Relaxed structures from a DFT study of these cases:
- Os (P63/mmc)
- pseudomorphic Os on monolayer h-BN

They can include metastable forms and reference structures, such as a clean host or a free molecule. Learned potentials proposed many of the starting structures, and made any amorphous part.

Whole layers (BNOs, net moment 0.6 μB), relaxed in r2SCAN+rVV10:
3
Lattice="2.4995 0 0 1.2497 2.1646 0 0 0 22" pbc="T T F"
N 1.494 0.581 1.302
B 1.494 2.024 1.309
Os 2.011 1.725 4.969

Whole layers (BNOs, net moment 0.6 μB), relaxed in r2SCAN+rVV10:
3
Lattice="2.4995 0 0 1.2497 2.1646 0 0 0 22" pbc="T T F"
B 0.208 0.111 1.43
N 1.458 0.832 1.423
Os 1.459 0.861 5.027

Whole layers (BNOs, net moment 0.5 μB), relaxed in PBEsol:
3
Lattice="2.5037 0 0 1.2518 2.1683 0 0 0 22.037" pbc="T T F"
B 2.499 0.003 1.466
N 1.247 0.726 1.458
Os 1.261 0.717 5.09

Whole layers (BNOs, net moment 0.5 μB), relaxed in rev-vdW-DF2:
3
Lattice="2.5093 0 0 1.2547 2.1731 0 0 0 22.0862" pbc="T T F"
B 2.504 0.003 1.472
N 1.25 0.727 1.466
Os 1.264 0.718 5.094

Whole layers (BNOs2), relaxed in r2SCAN+rVV10:
4
Lattice="2.4995 0 0 1.2497 2.1646 0 0 0 22" pbc="T T F"
N 1.503 0.599 1.297
B 1.503 2.042 1.302
Os 2.003 1.706 4.973
Os 2.002 0.264 7.178

Whole layers (BNOs2), relaxed in r2SCAN+rVV10:
4
Lattice="2.4995 0 0 1.2497 2.1646 0 0 0 22" pbc="T T F"
N 1.285 0.162 1.459
B 1.285 1.605 1.467
Os 1.283 0.159 4.869
Os 2.533 0.881 7.073

Whole layers (BNOs2), relaxed in r2SCAN+rVV10:
4
Lattice="2.4995 0 0 1.2497 2.1646 0 0 0 22" pbc="T T F"
B 0.657 0.34 1.464
N 1.907 1.061 1.455
Os 1.911 1.064 4.873
Os 0.661 0.342 7.077

Whole layers (BNOs2), relaxed in PBEsol:
4
Lattice="2.5037 0 0 1.2518 2.1683 0 0 0 22.037" pbc="T T F"
N 1.262 0.719 1.576
B 1.262 2.164 1.588
Os 1.247 0.724 4.968
Os 2.499 1.447 7.168

Whole layers (BNOs2), relaxed in rev-vdW-DF2:
4
Lattice="2.5093 0 0 1.2547 2.1731 0 0 0 22.0862" pbc="T T F"
N 1.257 0.72 1.572
B 1.258 2.169 1.581
Os 1.257 0.726 4.978
Os 2.511 1.45 7.202

Whole layers (BNOs3), relaxed in r2SCAN+rVV10:
5
Lattice="2.4995 0 0 1.2497 2.1646 0 0 0 22" pbc="T T F"
B 0.552 0.542 1.488
N 1.802 1.264 1.479
Os 1.803 1.264 4.853
Os 3.053 1.985 7.053
Os 1.803 1.264 9.254

Whole layers (BNOs3), relaxed in r2SCAN+rVV10:
5
Lattice="2.4995 0 0 1.2497 2.1646 0 0 0 22" pbc="T T F"
N 1.177 0.035 1.445
B 1.177 1.478 1.453
Os 1.178 0.038 4.884
Os 2.428 0.76 7.116
Os 1.178 1.482 9.349

Whole layers (BNOs3), relaxed in PBEsol:
5
Lattice="2.5037 0 0 1.2518 2.1683 0 0 0 22.037" pbc="T T F"
N 1.253 0.73 1.542
B 2.505 0.007 1.553
Os 1.255 0.715 4.97
Os 2.507 1.438 7.198
Os 1.255 2.16 9.428

Whole layers (BNOs3), relaxed in rev-vdW-DF2:
5
Lattice="2.5093 0 0 1.2547 2.1731 0 0 0 22.0862" pbc="T T F"
B 2.506 0.02 1.544
N 1.251 0.744 1.535
Os 1.261 0.709 4.971
Os 2.516 1.433 7.222
Os 1.261 2.156 9.474
